Relaxed structures from a DFT study of these cases:
- the sublimation Al2(NEt2)2H4(s) → Al2(NEt2)2H4(g); molecular crystal, 2 formula units per primitive cell
- the sublimation 1/2 Al2(NEt2)2H4(s) → AlC4H12N(g); molecular crystal, 2 formula units per primitive cell
- gaseous Al2(NEt2)2H4 in the saturated vapor over solid Al2(NEt2)2H4; molecular crystal, 2 formula units per primitive cell
- gaseous AlC4H12N in the saturated vapor over solid Al2(NEt2)2H4; molecular crystal, 2 formula units per primitive cell
- gaseous AlC4H12N, the monomer of Al2(NEt2)2H4; 2 formula units per primitive cell

They can include metastable forms, forms that only their symmetry keeps from distorting, and reference structures, such as a clean host or a free molecule. Many lattices were held, and may come from another functional.

The crystal (AlC4H12N), relaxed in rev-vdW-DF2 with the lattice free:
{"group": "P2_1/c", "cell": {"a": 7.225, "b": 12.836, "c": 7.042, "beta": 92.55}, "sites": [["Al", "4e", 0.1164, 0.5631, 0.6126], ["C", "4e", 0.1533, 0.5706, 0.2058], ["C", "4e", 0.2724, 0.1546, 0.6806], ["C", "4e", 0.2774, 0.0902, 0.8628], ["C", "4e", 0.3411, 0.6245, 0.2067], ["H", "4e", 0.0432, 0.6296, 0.2181], ["H", "4e", 0.1022, 0.6866, 0.5827], ["H", "4e", 0.1271, 0.5313, 0.0677], ["H", "4e", 0.1344, 0.1897, 0.652], ["H", "4e", 0.2536, 0.1414, 0.9851], ["H", "4e", 0.2614, 0.5132, 0.7663], ["H", "4e", 0.3075, 0.108, 0.5559], ["H", "4e", 0.3406, 0.6827, 0.092], ["H", "4e", 0.3698, 0.6658, 0.3425], ["H", "4e", 0.3742, 0.2183, 0.6956], ["H", "4e", 0.4171, 0.0563, 0.8879], ["H", "4e", 0.4551, 0.5695, 0.1848], ["N", "4e", 0.1345, 0.0059, 0.8643]]}

A free molecule (2 Al, 8 C, 24 H and 2 N atoms), relaxed in rev-vdW-DF2:
36
pbc="F F F"
H 3.053 -1.529 -2.956
H 1.323 -1.91 -2.799
H 2.529 -2.778 -1.809
H 2.569 -1.605 2.014
H 3.292 -2.48 0.635
H 2.367 -3.366 1.863
H -3.053 1.529 2.956
H -1.323 1.91 2.799
H -2.529 2.778 1.809
H -2.569 1.605 -2.014
H -3.292 2.48 -0.635
H -2.367 3.366 -1.863
H 3.099 -0.615 -0.626
H 1.972 0.258 -1.662
H 0.975 -3.064 -0.196
H 0.263 -2.276 1.211
H -3.099 0.615 0.626
H -1.972 -0.258 1.662
H -0.975 3.064 0.196
H -0.263 2.276 -1.211
H -1.754 -1.798 -0.645
H -0.572 -0.072 -2.511
H 1.754 1.798 0.645
H 0.572 0.072 2.511
C 2.265 -1.8 -2.238
C 2.413 -2.425 1.295
C -2.265 1.8 2.238
C -2.413 2.425 -1.295
C 2.145 -0.715 -1.173
C 1.117 -2.23 0.516
C -2.145 0.715 1.173
C -1.117 2.23 -0.516
N 1.024 -0.925 -0.207
N -1.024 0.925 0.207
Al -0.751 -0.606 -1.011
Al 0.751 0.606 1.011

A free molecule (2 Al, 8 C, 24 H and 2 N atoms), relaxed in rev-vdW-DF2:
36
pbc="F F F"
H -3.387 1.717 2.497
H -2.944 2.002 0.799
H -2.127 2.903 2.105
H 1.588 1.615 2.832
H 0.146 2.57 3.276
H 1.545 3.368 2.531
H 3.411 -1.581 -2.45
H 2.941 -1.973 -0.779
H 2.18 -2.824 -2.153
H -1.573 -1.632 -2.858
H -0.088 -2.502 -3.334
H -1.46 -3.394 -2.646
H -1.13 0.738 2.959
H -2.001 -0.16 1.718
H -0.268 3.066 0.831
H 1.204 2.2 0.398
H 1.133 -0.649 -2.908
H 1.955 0.209 -1.607
H 0.319 -3.106 -0.91
H -1.188 -2.316 -0.452
H -0.379 1.738 -1.868
H -2.404 0.037 -0.938
H 0.215 -1.804 1.873
H 2.343 -0.174 1.051
C -2.543 1.925 1.822
C 0.939 2.45 2.523
C 2.561 -1.852 -1.806
C -0.892 -2.453 -2.584
C -1.513 0.805 1.925
C 0.376 2.218 1.125
C 1.499 -0.759 -1.871
C -0.354 -2.27 -1.17
N -0.372 0.933 0.968
N 0.345 -0.968 -0.945
Al -0.894 0.571 -0.902
Al 0.815 -0.645 0.947

A free molecule (1 Al, 4 C, 12 H and 1 N atoms), relaxed in rev-vdW-DF2:
18
pbc="F F F"
H 1.573 -3.105 0.083
H 3.105 -1.011 1.21
H -0.273 2.504 1.782
H -0.356 0.847 2.442
H -1.474 1.36 1.153
H -0.104 -0.442 -2.569
H -1.067 0.877 -1.856
H -1.871 -0.618 -2.375
H 0.486 1.615 -0.424
H 1.598 1.174 0.873
H -1.624 -0.614 0.11
H -0.727 -1.94 -0.632
N 0.492 -0.433 0.136
Al 1.805 -1.588 0.499
C -0.442 1.447 1.523
C -0.957 -0.217 -1.91
C 0.583 0.988 0.483
C -0.748 -0.843 -0.528
